Relaxed structures: amorphous Zr55La25B20

A learned potential made each cell by melting and quenching, and DFT then relaxed it at 0 K.

A cell of the glass, with its volume free (B20La24Zr54), relaxed in r2SCAN:
98
Lattice="13.0965 0 0 0 13.0965 0 0 0 13.0965" pbc="T T T"
Zr 11.979 2.518 0.169
Zr 10.779 5.382 0.233
La 3.533 0.907 0.395
La 1.705 4.308 0.388
Zr 8.849 2.877 0.921
La 1.724 10.563 0.982
Zr 11.65 11.317 1.423
Zr 5.777 2.974 1.761
La 10.136 8.396 1.798
B 12.322 4.358 1.857
La 0.479 7.029 1.866
Zr 4.228 9.033 1.939
Zr 5.415 11.769 1.877
Zr 4.807 6.076 1.954
B 10.881 3.476 2.124
Zr 7.683 5.447 2.305
Zr 8.724 11.42 2.326
La 0.692 0.361 2.66
Zr 10.445 0.994 2.731
Zr 7.363 0.826 3.203
Zr 10.618 5.694 3.209
La 2.551 4.127 3.442
Zr 7.152 8.493 3.43
B 11.106 12.013 3.642
B 4.956 7.648 3.796
Zr 4.424 1.169 3.906
Zr 12.918 10.213 3.902
Zr 8.994 3.293 4.032
B 6.154 6.409 3.983
B 10.454 10.481 3.972
Zr 3.137 11.137 4.034
Zr 12.322 3.295 4.073
B 8.82 10.076 4.347
B 4.408 6.09 4.388
B 4.799 9.239 4.404
Zr 5.834 4.138 4.668
Zr 2.76 7.934 4.656
Zr 6.376 11.248 4.684
Zr 10.38 8.329 5.085
Zr 8.237 5.917 5.347
B 10.933 4.818 5.399
La 0.188 6.779 5.429
Zr 12.131 0.327 5.54
B 1.506 9.768 5.524
Zr 9.37 12.18 5.55
Zr 1.881 1.927 5.603
B 4.273 2.653 6.039
Zr 5.506 7.395 6.142
Zr 6.689 1.629 6.311
Zr 1.37 11.937 6.298
Zr 3.308 5.075 6.446
Zr 4.064 0.047 6.622
Zr 8.037 9.476 6.641
Zr 12.078 10.17 6.615
La 10.224 2.528 6.83
Zr 3.966 10.086 6.826
B 5.999 5.113 6.874
B 1.538 9.153 7.049
B 5.241 3.617 7.12
Zr 13.065 3.945 7.312
Zr 10.582 6.061 7.454
Zr 6.766 11.946 7.597
B 9.224 11.273 7.902
Zr 0.907 0.901 8.245
La 8.008 4.032 8.347
Zr 3.183 7.796 8.284
Zr 3.299 2.664 8.372
La 7.653 7.103 8.501
La 0.019 7.242 8.636
Zr 11.408 12.092 8.605
Zr 8.916 0.498 8.749
Zr 10.306 9.106 8.839
Zr 5.01 5.371 9.044
B 11.035 4.323 9.073
B 0.888 3.077 9.276
La 1.156 10.474 9.492
Zr 2.148 5.104 9.611
Zr 5.865 9.05 9.572
Zr 11.816 1.96 9.739
B 3.699 9.69 9.773
La 4.224 12.44 9.771
La 6.279 1.808 9.96
Zr 8.076 10.942 10.078
Zr 10.183 6.673 10.578
B 8.553 8.632 10.6
Zr 12.662 4.665 10.848
Zr 1.649 2.079 11.133
Zr 9.744 3.592 11.107
La 3.625 7.456 11.689
La 0.185 8.052 11.774
La 4.618 3.904 11.938
Zr 4.287 10.618 11.948
La 0.549 12.518 11.862
La 10.193 0.223 12.029
La 10.551 10.015 11.97
La 7.406 6.042 12.064
La 7.029 0.001 12.697
La 7.045 9.161 12.992

A cell of the glass, with its volume free (B20La26Zr56), relaxed in r2SCAN:
102
Lattice="13.3127 0 0 0 13.3127 0 0 0 13.3127" pbc="T T T"
La 9.859 2.833 0.15
La 6.528 0.776 0.361
Zr 6.857 8.052 0.37
Zr 11.007 10.661 0.467
Zr 7.997 10.785 0.65
La 0.984 4.379 0.706
La 4.464 11.56 0.769
La 1.329 10.754 0.963
Zr 3.859 3.025 1.071
Zr 12.554 7.931 1.303
Zr 2.586 7.694 1.803
Zr 9.669 8.142 1.784
La 11.262 4.901 2.08
Zr 7.103 3.36 2.229
Zr 9.124 0.521 2.321
Zr 1.984 0.603 2.413
B 7.604 9.244 2.577
Zr 5.183 8.833 2.84
Zr 7.353 6.627 2.904
B 11.559 9.5 2.876
La 12.419 12.197 3.046
B 6.938 0.907 3.088
B 9.365 2.815 3.128
Zr 9.513 10.844 3.205
Zr 6.611 11.816 3.227
Zr 4.4 5.478 3.272
Zr 4.599 1.159 3.396
Zr 2.027 3.458 3.7
Zr 0.61 9.264 3.744
La 12.227 1.854 3.817
Zr 0.809 6.444 3.763
Zr 3.427 11.354 3.909
B 6.662 4.643 4.177
Zr 9.091 4.818 4.601
Zr 11.156 7.419 4.565
B 9.808 2.404 4.681
Zr 7.491 2.243 4.941
Zr 8.336 8.677 4.866
Zr 3.207 8.353 5.204
Zr 11.542 10.359 5.483
Zr 1.889 1.034 5.589
Zr 12.787 4.705 5.622
Zr 5.734 9.876 5.633
La 8.818 12.792 5.647
La 4.577 3.313 5.671
Zr 6.151 6.569 5.694
Zr 0.953 11.426 5.7
Zr 2.982 5.639 6.074
B 1.702 3.461 6.214
B 10.665 5.359 6.367
Zr 0.341 7.973 6.531
La 5.266 0.091 6.597
Zr 11.94 13.255 6.793
B 11.59 6.643 6.945
B 11.164 8.313 6.894
Zr 10.217 2.98 6.963
B 7.201 8.364 7.072
B 2.587 7.573 7.546
Zr 9.122 6.675 7.635
Zr 9.364 9.733 7.576
La 3.196 10.795 7.593
Zr 13.31 2.587 7.81
La 6.94 4.045 7.995
B 6.765 6.892 8.033
Zr 1.104 5.454 8.094
Zr 6.672 10.824 8.147
B 10.639 11.775 8.12
Zr 4.894 8.29 8.203
Zr 12.702 10.491 8.402
La 3.353 2.855 8.728
B 7.547 8.351 8.746
La 1.446 0.059 8.805
Zr 11.615 4.99 8.791
La 8.661 0.408 9.003
Zr 11.556 7.875 9.336
Zr 1.467 8.296 9.519
B 9.022 8.196 9.712
La 3.832 5.795 9.78
Zr 11.85 12.859 10.008
B 0.027 6.214 10.174
B 9.647 6.569 10.27
Zr 10.038 10.66 10.317
Zr 11.353 2.437 10.352
Zr 9.061 4.186 10.375
Zr 7.156 6.664 10.434
La 5.492 12.923 10.384
Zr 0.819 3.939 10.768
La 7.048 10.057 10.963
La 1.98 11.347 11.113
La 6.099 3.287 11.488
Zr 12.656 9.883 11.458
La 4.131 9.084 11.727
Zr 11.567 5.699 11.884
B 3.037 3.909 12.013
La 2.869 1.219 12.101
Zr 9.784 8.29 12.091
B 12.331 3.465 12.282
Zr 9.511 13.044 12.26
La 1.264 7.184 12.473
Zr 8.578 5.692 13.056
La 12.817 0.833 13.173
La 4.888 5.667 13.211

A cell of the glass, with its volume free (B20La24Zr54), relaxed in r2SCAN:
98
Lattice="13.127 0 0 0 13.127 0 0 0 13.127" pbc="T T T"
Zr 1.248 7.657 0.115
Zr 12.212 5.307 0.363
B 7.057 9.128 0.394
Zr 6.795 6.636 0.46
B 8.643 8.202 0.532
Zr 4.359 0.501 0.628
Zr 3.098 11.037 0.581
B 1.591 5.243 0.698
Zr 9.037 10.645 0.747
La 12.773 10.641 0.85
Zr 7.635 0.332 0.907
B 8.023 4.667 0.989
Zr 4.548 8.433 1.005
Zr 6.124 3.12 1.137
B 2.757 6.355 1.45
B 0.794 3.95 1.62
La 1.116 0.603 1.713
B 9.871 8.611 1.693
Zr 3.197 3.707 1.909
Zr 9.664 6.198 1.925
Zr 11.955 2.706 2.179
Zr 5.792 11.167 2.247
Zr 8.915 2.924 2.41
Zr 12.142 7.953 2.455
Zr 10.124 13.066 2.524
Zr 2.246 8.63 2.832
Zr 7.531 8.553 2.816
B 8.129 11.632 2.758
Zr 1.098 5.766 3.14
Zr 4.462 6.328 3.23
Zr 7.157 5.185 3.415
Zr 4.401 1.548 3.576
B 6.574 2.782 3.59
B 5.193 3.786 3.553
Zr 3.002 11.811 3.707
Zr 7.328 0.486 3.876
La 10.219 10.206 4.046
Zr 1.044 2.851 4.108
Zr 0.326 10.349 4.19
Zr 11.632 4.847 4.29
B 6.433 7.209 4.498
Zr 4.721 9.154 4.454
La 12.387 0.191 5.126
Zr 7.28 10.754 5.054
La 9.519 2.579 5.245
Zr 3.272 4.289 5.159
B 0.724 4.839 5.54
B 6.789 8.482 5.481
La 8.962 6.797 5.616
Zr 2.418 7.163 5.659
La 12.454 7.607 5.948
La 5.115 12.746 6.269
La 2.36 1.075 6.375
La 6.215 2.891 6.469
Zr 5.361 6.387 6.498
Zr 2.082 10.278 6.581
B 1.474 3.699 6.697
Zr 12.282 3.151 6.814
La 11.748 10.5 7.139
La 8.95 13.061 7.372
La 4.829 9.356 7.594
La 8.591 9.45 7.756
Zr 0.455 5.518 7.935
B 3.074 11.887 8.012
Zr 3.649 4.148 8.257
La 9.103 4.412 8.333
B 6.211 5.01 8.269
Zr 0.846 12.586 8.613
Zr 2.944 7.15 8.691
B 5.042 6.002 9.033
Zr 7.347 6.978 9.112
Zr 3.641 0.676 9.341
La 11.139 1.263 9.347
Zr 1.102 2.669 9.284
La 6.21 11.506 9.374
Zr 10.497 7.322 9.491
La 0.311 8.244 9.798
B 3.994 5.407 10.313
Zr 11.819 4.526 10.381
La 2.604 10.578 10.458
La 11.43 10.819 10.491
Zr 6.191 4.473 10.597
Zr 1.565 5.386 10.875
La 6.585 1.374 10.983
La 4.954 8.05 11.131
Zr 8.335 9.067 11.293
Zr 8.808 12.285 11.31
Zr 3.504 2.908 11.395
B 4.154 12.767 11.514
Zr 1.702 0.13 11.568
Zr 8.954 5.957 11.739
La 9.426 2.961 12.337
Zr 0.655 3.056 12.513
Zr 6.133 11.263 12.457
La 11.622 0.564 12.645
B 7.178 4.487 12.665
Zr 10.981 7.977 12.695
Zr 4.123 5.452 12.821

A cell of the glass, with its volume free (B20La26Zr56), relaxed in r2SCAN:
102
Lattice="13.3689 0 0 0 13.3689 0 0 0 13.3689" pbc="T T T"
La 9.569 4.939 0.051
B 5.86 8.851 0.096
La 2.848 4.649 0.45
B 4.682 10.052 0.5
La 13.123 10.633 0.672
Zr 7.275 2.248 0.818
La 12.541 4.208 0.798
Zr 5.261 12.649 0.801
La 1.209 7.758 1.202
La 2.534 0.96 1.312
Zr 5.907 5.023 1.275
Zr 10.938 7.875 1.461
Zr 6.945 10.301 1.555
Zr 7.937 7.357 1.655
Zr 9.956 10.695 1.784
B 4.712 2.909 1.923
B 5.288 1.314 2.115
Zr 4.806 7.866 2.088
La 2.626 11.036 2.259
La 11.391 0.217 2.436
Zr 7.848 0.226 2.684
Zr 9.624 2.907 2.708
B 7.964 4.782 2.709
B 4.325 4.151 3.021
B 4.287 5.782 3.087
Zr 10.32 5.764 3.288
B 6.873 8.729 3.514
Zr 6.459 2.937 3.68
La 1.587 5.222 3.687
Zr 4.86 10.188 3.859
Zr 6.676 6.262 4.119
La 13.009 9.397 4.14
Zr 5.094 13.085 4.063
La 2.982 1.999 4.211
Zr 9.427 8.604 4.159
Zr 7.743 11.033 4.228
Zr 11.683 3.428 4.779
Zr 10.725 11.528 4.754
Zr 9.367 1.258 5.242
La 3.292 8.122 5.344
La 13.338 0.376 5.483
Zr 8.748 4.153 5.46
La 12.724 6.289 5.702
Zr 2.359 11.561 5.749
La 4.169 4.785 5.899
B 9.087 10.678 6.25
La 6.089 1.98 6.418
La 7.001 8.737 6.513
Zr 5.005 11.159 6.724
Zr 7.608 12.52 6.705
Zr 10.772 9.149 6.906
Zr 3.495 0.43 7.33
Zr 9.787 6.253 7.302
La 0.99 3.197 7.455
Zr 13.014 11.167 7.532
Zr 10.512 12.649 7.535
Zr 11.039 2.983 7.619
B 1.464 12.723 7.796
B 8.766 10.686 7.945
La 0.677 8.563 8.202
Zr 8.345 1.652 8.287
La 6.8 5.442 8.305
Zr 2.196 5.601 8.536
B 7.018 10.941 8.481
B 5.56 10.084 8.78
B 10.855 7.663 8.872
Zr 3.006 11.149 8.953
Zr 13.344 0.472 9.15
Zr 12.335 5.752 9.076
Zr 5.736 12.961 9.206
La 4.681 2.937 9.282
Zr 4.143 8.155 9.269
La 7.816 8.473 9.464
Zr 10.855 9.952 9.704
B 11.632 12.215 9.686
Zr 8.714 12.154 9.926
B 11.869 3.516 9.955
Zr 9.529 3.927 10.053
Zr 10.823 1.228 10.17
Zr 0.363 10.987 10.64
La 2.774 0.677 10.702
Zr 9.708 6.665 10.709
B 2.407 9.386 10.65
Zr 0.684 3.798 10.893
Zr 4.239 5.439 10.866
Zr 1.616 6.988 10.896
Zr 7.372 1.284 11.218
B 11.625 4.838 11.184
La 5.896 10.679 11.396
B 11.482 3.207 11.67
Zr 6.812 4.173 11.714
La 12.264 7.76 11.886
Zr 6.648 7.111 12.144
B 1.424 9.227 12.055
Zr 11.067 12.006 12.148
Zr 3.755 8.229 12.464
Zr 2.78 11.196 12.535
Zr 9.095 9.377 12.553
La 13.232 0.951 12.67
Zr 9.98 1.607 12.939
Zr 4.845 2.185 12.859
Zr 8.266 12.465 13.187

A cell of the glass, with its volume free (B20La24Zr54), relaxed in r2SCAN:
98
Lattice="13.1118 0 0 0 13.1118 0 0 0 13.1118" pbc="T T T"
Zr 12.762 8.944 0.034
Zr 4.906 5.906 0.122
La 12.144 12.39 0.281
Zr 8.158 5.28 0.453
Zr 3.419 3.156 0.553
La 7.178 9.44 0.724
La 11.763 5.74 0.897
Zr 2.55 8.775 0.933
B 6.021 4.03 1.303
Zr 8.037 2.512 1.501
B 9.694 0.604 1.668
B 3.199 5.214 1.854
B 4.689 4.488 2.199
La 10.333 10.573 2.265
Zr 4.463 10.778 2.32
Zr 7.602 12.454 2.337
La 2.448 0.697 2.404
La 0.725 3.705 2.497
Zr 11.708 1.442 2.734
La 9.192 7.528 2.841
La 5.152 7.252 2.889
La 5.623 1.804 3.176
Zr 10.354 4.335 3.198
La 1.095 10.823 3.187
B 9.82 13.064 3.199
Zr 1.971 6.891 3.278
B 3.064 9.029 3.323
Zr 12.255 7.818 3.5
La 7.065 4.874 3.862
Zr 6.939 9.829 4.041
Zr 3.276 3.964 4.07
Zr 9.013 1.877 4.424
La 11.902 12.285 5.068
Zr 1.423 1.358 5.35
Zr 4.122 8.995 5.34
Zr 8.658 12.139 5.251
B 9.252 4.069 5.411
Zr 0.481 5.485 5.39
La 4.887 12.11 5.406
Zr 11.788 3.015 5.589
Zr 10.454 6.115 5.621
Zr 0.987 8.66 5.653
B 7.094 0.94 5.758
Zr 10.937 9.269 5.812
Zr 4.405 1.974 6.256
B 10.249 0.972 6.395
La 3.948 5.625 6.544
Zr 7.07 3.18 6.635
B 8.597 5.039 6.643
B 8.543 1.07 6.729
La 6.816 7.19 6.654
B 12.268 7.39 6.673
La 1.294 11.269 7.086
La 7.755 10.181 7.243
Zr 1.606 3.345 7.534
Zr 9.832 3.078 7.604
Zr 12.612 0.969 7.778
Zr 12.163 5.228 8.021
Zr 6.763 0.264 8.201
Zr 2.664 0.644 8.237
Zr 9.839 12.541 8.196
La 1.621 7.027 8.258
La 9.83 7.531 8.639
La 4.238 9.614 8.58
Zr 7.67 5.011 8.854
La 12.258 9.639 9.056
La 4.894 3.054 9.241
B 1.067 1.817 9.75
Zr 12.064 2.977 9.941
Zr 8.469 2.286 10.099
B 8.397 13.036 10.197
Zr 3.853 6.32 10.278
Zr 4.399 12.335 10.285
Zr 0.77 12.571 10.332
Zr 1.611 4.163 10.522
Zr 7.011 11.094 10.451
B 6.749 0.48 10.708
Zr 10.922 0.476 10.766
La 7.005 7.218 10.923
Zr 10.111 4.978 11.003
Zr 12.624 6.681 10.968
Zr 1.952 9.078 11.053
Zr 3.019 1.457 11.323
B 7.841 4.354 11.251
La 9.775 10.549 11.458
B 3.804 4.326 11.642
B 12.599 4.306 11.897
B 3.596 7.659 12.129
Zr 6.108 3.048 12.171
Zr 4.708 9.879 12.221
B 8.553 3.241 12.332
Zr 10.052 7.783 12.403
Zr 0.466 2.086 12.506
Zr 8.415 0.341 12.591
Zr 1.915 5.99 12.919
Zr 2.533 11.751 12.887
Zr 5.382 13.046 13.025
Zr 10.733 2.565 13.08

A cell of the glass, with its volume free (B20La26Zr56), relaxed in r2SCAN:
102
Lattice="13.3162 0 0 0 13.3162 0 0 0 13.3162" pbc="T T T"
Zr 7.047 12.542 0.121
Zr 2.8 7.301 0.158
Zr 13.205 7.666 0.179
Zr 13.117 0.925 0.258
La 0.609 10.847 0.356
Zr 2.824 13.026 0.398
Zr 10.629 2.693 0.967
Zr 6.095 3.942 1.031
Zr 10.458 8.665 1.021
B 7.037 1.592 1.072
B 8.258 2.731 1.22
B 4.303 5.701 1.469
Zr 2.573 2.174 1.718
B 11.461 0.559 1.885
La 11.272 5.645 1.912
B 8.652 4.147 2.006
La 7.929 10.092 2.091
Zr 8.872 0.439 2.345
Zr 5.407 0.455 2.4
Zr 1.847 5.316 2.391
Zr 11.161 11.567 2.526
Zr 13.094 2.771 2.704
La 7.825 6.498 2.89
La 3.902 10.825 2.924
B 3.06 0.27 3.074
La 4.383 7.697 3.084
La 0.672 9.094 3.092
Zr 0.803 12.855 3.225
Zr 7.031 2.834 3.463
Zr 4.226 3.932 3.546
B 3.884 1.544 3.864
Zr 9.823 3.609 4.084
Zr 11.397 0.841 4.305
B 9.584 12.278 4.309
La 12.039 6.845 4.652
Zr 7.053 12.083 4.658
La 9.806 9.38 4.787
B 1.491 11.104 4.885
Zr 1.864 1.813 5.105
Zr 3.608 12.503 5.21
Zr 12.735 3.859 5.273
Zr 8.472 1.086 5.382
Zr 12.402 11.342 5.432
Zr 3.189 9.209 5.54
La 2.009 5.575 5.573
La 5.516 6.037 5.649
B 1.214 12.699 5.755
Zr 5.055 1.742 5.981
La 6.455 9.27 6.087
Zr 0.592 9.051 6.467
B 1.711 11.252 6.591
Zr 7.38 3.554 6.682
Zr 9.687 12.173 6.733
La 8.753 6.384 6.863
La 10.467 3.131 7.195
La 12.681 0.915 7.402
Zr 5.794 12.431 7.666
Zr 4.506 4.291 7.981
Zr 2.533 13.26 7.98
Zr 2.256 7.194 8.108
La 12.096 5.875 8.221
La 11.23 8.98 8.217
Zr 3.242 10.186 8.207
La 1.277 3.532 8.435
Zr 8.096 1.255 8.488
Zr 5.372 7.112 8.605
Zr 0.155 11.222 8.554
B 6.784 5.032 8.684
La 8.183 10.332 8.833
B 6.684 3.349 9.043
B 0.697 8.895 8.983
Zr 4.984 1.625 9.14
Zr 8.829 4.077 9.823
B 2.12 11.628 9.9
La 10.617 12.926 10.161
La 8.237 7.157 10.337
B 6.927 2.326 10.402
Zr 5.676 9.508 10.44
Zr 3.337 6.139 10.636
Zr 0.417 6.999 10.587
Zr 4.268 12.317 10.554
Zr 7.146 12.999 10.571
La 11.651 3.003 10.926
Zr 2.277 9.329 10.87
Zr 0.558 13.121 10.866
Zr 5.966 4.575 11.04
B 5.513 7.126 10.954
La 2.524 2.109 11.051
La 11.793 9.834 11.336
B 2.279 11.698 11.658
B 4.336 8.076 11.817
Zr 10.967 6.597 11.957
Zr 8.443 1.833 12.301
Zr 8.424 9.798 12.288
Zr 5.345 1.496 12.476
La 0.387 4.49 12.872
Zr 8.602 5.023 13.012
Zr 3.538 4.315 13.058
Zr 6.027 7.011 13.222
La 4.49 10.355 13.217
Zr 10.295 12.617 13.222
B 8.591 7.47 13.305
